Relaxed structures: P63/mmc WSe2(0001) on Cmcm Ta3N5(110)

6 cells of WSe2(0001) on 1 of Ta3N5(110), with [1-100] along [1-10]; the film is strained by +3.8% and −4.2% in the plane and +0.6% along its normal. The learned potential PET-MAD placed the film on the substrate, for up to three pairs of terminations. DFT then relaxed up to 6 Å on each side of the interface, with the rest of the substrate held and the rest of the film rigid, and the same atoms of each slab alone.

The interface (70 N, 48 Se, 42 Ta and 24 W atoms), relaxed in r2SCAN+rVV10:
184
Lattice="5.4743 0 0 0 10.272 0 0 0 64" pbc="T T F"
N 0.017 5.902 7.244
N 0.022 9.509 7.246
N 0.725 2.568 7.548
Ta 0.86 7.705 7.78
Ta 1.366 0.642 7.965
Ta 1.364 4.5 7.965
N 2.422 6.398 8.087
N 2.427 9.009 8.083
N 3.302 1.212 8.447
N 3.303 3.927 8.443
Ta 4.069 5.758 8.723
Ta 4.071 9.65 8.725
Ta 4.644 2.568 9
N 5.16 7.705 9.272
N 0.367 0.751 9.534
N 0.366 4.384 9.533
N 3.914 5.898 10.838
N 3.913 9.512 10.838
N 4.569 2.568 11.094
Ta 4.955 7.702 11.298
Ta 0.092 0.607 11.526
Ta 0.092 4.526 11.526
N 0.919 6.36 11.879
N 0.922 9.046 11.879
N 1.83 1.224 12.146
N 1.83 3.912 12.146
Ta 2.659 5.753 12.46
Ta 2.659 9.655 12.46
Ta 3.265 2.568 12.689
N 3.649 7.704 12.834
N 4.333 0.757 13.093
N 4.333 4.379 13.093
N 2.53 5.893 14.482
N 2.53 9.515 14.482
N 3.214 2.568 14.74
Ta 3.597 7.704 14.885
Ta 4.203 0.617 15.115
Ta 4.203 4.519 15.115
N 5.033 6.36 15.428
N 5.033 9.048 15.428
N 0.459 1.224 15.769
N 0.459 3.912 15.769
Ta 1.289 5.753 16.083
Ta 1.289 9.655 16.083
Ta 1.895 2.568 16.312
N 2.278 7.704 16.457
N 2.962 0.757 16.716
N 2.962 4.379 16.716
N 1.159 5.893 18.105
N 1.159 9.515 18.105
N 1.843 2.568 18.364
Ta 2.226 7.704 18.509
Ta 2.832 0.617 18.738
Ta 2.832 4.519 18.738
N 3.662 6.36 19.052
N 3.662 9.048 19.052
N 4.563 1.224 19.393
N 4.563 3.912 19.393
Ta 5.392 5.753 19.706
Ta 5.392 9.655 19.706
Ta 0.524 2.568 19.936
N 0.907 7.704 20.081
N 1.591 0.757 20.34
N 1.591 4.379 20.34
N 5.263 5.893 21.728
N 5.263 9.515 21.728
N 0.472 2.568 21.987
Ta 0.856 7.704 22.132
Ta 1.462 0.617 22.361
Ta 1.462 4.519 22.361
N 2.291 6.36 22.675
N 2.291 9.048 22.675
N 3.192 1.224 23.016
N 3.192 3.912 23.016
Ta 4.021 5.753 23.33
Ta 4.021 9.655 23.33
Ta 4.627 2.568 23.559
N 5.011 7.704 23.704
N 0.221 0.757 23.963
N 0.221 4.379 23.963
N 3.892 5.893 25.352
N 3.892 9.515 25.352
N 4.576 2.568 25.61
Ta 4.959 7.704 25.756
Ta 0.091 0.617 25.985
Ta 0.091 4.519 25.985
N 0.919 6.359 26.272
N 0.919 9.049 26.273
N 1.825 1.225 26.592
N 1.825 3.912 26.593
Ta 2.65 5.743 26.917
Ta 2.65 9.666 26.917
Ta 3.257 2.568 27.158
N 3.642 7.705 27.35
N 4.316 0.757 27.607
N 4.316 4.38 27.607
N 2.392 5.875 28.916
N 2.392 9.536 28.916
N 3.063 2.569 29.165
Ta 3.576 7.706 29.425
Ta 4.166 0.612 29.681
Ta 4.166 4.527 29.681
N 4.933 6.348 30.001
N 4.933 9.063 30.002
N 0.341 1.253 30.344
N 0.341 3.887 30.345
Ta 1.377 5.779 30.498
Ta 1.377 9.632 30.498
Ta 1.893 2.57 30.688
N 2.083 7.706 30.856
N 2.76 0.766 31.166
N 2.76 4.374 31.166
Se 4.187 7.718 33.615
Se 4.218 0.876 33.66
Se 1.456 2.581 33.675
Se 4.218 4.288 33.66
Se 1.434 5.996 33.654
Se 1.434 9.438 33.654
W 0.575 0.866 35.34
W 3.33 2.582 35.323
W 0.575 4.297 35.339
W 3.315 6.006 35.296
W 0.559 7.717 35.303
W 3.315 9.43 35.296
Se 4.188 0.859 36.993
Se 1.466 2.581 36.992
Se 4.188 4.305 36.993
Se 1.46 6.02 36.974
Se 4.184 7.718 36.968
Se 1.46 9.415 36.974
Se 2.155 0.871 40.312
Se 4.893 2.583 40.312
Se 2.155 4.295 40.312
Se 4.893 6.007 40.312
Se 2.155 7.719 40.312
Se 4.893 9.431 40.312
W 0.299 0.872 41.98
W 3.036 2.584 41.98
W 0.299 4.296 41.98
W 3.036 6.008 41.98
W 0.299 7.72 41.98
W 3.036 9.432 41.98
Se 2.155 0.872 43.65
Se 4.892 2.584 43.65
Se 2.155 4.296 43.65
Se 4.892 6.008 43.65
Se 2.155 7.72 43.65
Se 4.892 9.432 43.65
Se 0.298 0.871 46.897
Se 3.035 2.583 46.897
Se 0.298 4.295 46.897
Se 3.035 6.007 46.897
Se 0.298 7.719 46.897
Se 3.035 9.431 46.897
W 2.155 0.871 48.565
W 4.892 2.583 48.565
W 2.155 4.295 48.565
W 4.892 6.006 48.565
W 2.155 7.719 48.565
W 4.892 9.431 48.565
Se 0.3 0.87 50.234
Se 3.038 2.582 50.234
Se 0.3 4.294 50.234
Se 3.038 6.006 50.234
Se 0.3 7.718 50.234
Se 3.038 9.43 50.234
Se 2.189 0.872 53.579
Se 4.926 2.584 53.579
Se 2.189 4.296 53.579
Se 4.926 6.008 53.579
Se 2.189 7.72 53.579
Se 4.926 9.432 53.579
W 0.331 0.874 55.241
W 3.068 2.586 55.241
W 0.331 4.298 55.241
W 3.068 6.01 55.241
W 0.331 7.722 55.241
W 3.068 9.434 55.241
Se 2.188 0.874 56.907
Se 4.925 2.586 56.907
Se 2.188 4.298 56.907
Se 4.925 6.01 56.907
Se 2.188 7.722 56.907
Se 4.925 9.434 56.907

The strained slab of P63/mmc WSe2(0001) alone (48 Se and 24 W atoms), relaxed in r2SCAN+rVV10:
72
Lattice="5.4743 0 0 0 10.272 0 0 0 38.4" pbc="T T F"
Se 4.15 0.879 7.587
Se 1.414 2.591 7.587
Se 4.15 4.303 7.587
Se 1.414 6.015 7.587
Se 4.15 7.727 7.587
Se 1.414 9.439 7.587
W 0.534 0.879 9.252
W 3.271 2.591 9.252
W 0.534 4.303 9.252
W 3.271 6.015 9.252
W 0.534 7.727 9.252
W 3.271 9.439 9.252
Se 4.151 0.879 10.916
Se 1.414 2.591 10.916
Se 4.151 4.303 10.916
Se 1.414 6.015 10.916
Se 4.151 7.727 10.916
Se 1.414 9.439 10.916
Se 2.233 0.88 14.173
Se 4.97 2.592 14.173
Se 2.233 4.304 14.173
Se 4.97 6.016 14.173
Se 2.233 7.728 14.173
Se 4.97 9.44 14.173
W 0.377 0.88 15.842
W 3.114 2.592 15.842
W 0.377 4.304 15.842
W 3.114 6.016 15.842
W 0.377 7.729 15.842
W 3.114 9.441 15.842
Se 2.232 0.881 17.511
Se 4.969 2.593 17.511
Se 2.232 4.305 17.511
Se 4.969 6.017 17.511
Se 2.232 7.729 17.511
Se 4.969 9.441 17.511
Se 0.376 0.879 20.758
Se 3.113 2.591 20.758
Se 0.376 4.303 20.758
Se 3.113 6.015 20.758
Se 0.376 7.727 20.758
Se 3.113 9.439 20.758
W 2.232 0.879 22.426
W 4.97 2.591 22.426
W 2.232 4.303 22.426
W 4.97 6.015 22.426
W 2.232 7.727 22.426
W 4.97 9.439 22.426
Se 0.378 0.878 24.096
Se 3.115 2.591 24.096
Se 0.378 4.303 24.096
Se 3.115 6.014 24.096
Se 0.378 7.726 24.096
Se 3.115 9.438 24.096
Se 2.267 0.881 27.44
Se 5.004 2.593 27.44
Se 2.267 4.305 27.44
Se 5.004 6.017 27.44
Se 2.267 7.729 27.44
Se 5.004 9.441 27.44
W 0.408 0.882 29.102
W 3.145 2.594 29.102
W 0.408 4.306 29.102
W 3.145 6.018 29.102
W 0.408 7.73 29.102
W 3.145 9.442 29.102
Se 2.265 0.882 30.768
Se 5.003 2.594 30.768
Se 2.265 4.306 30.768
Se 5.003 6.018 30.768
Se 2.265 7.73 30.768
Se 5.003 9.442 30.768
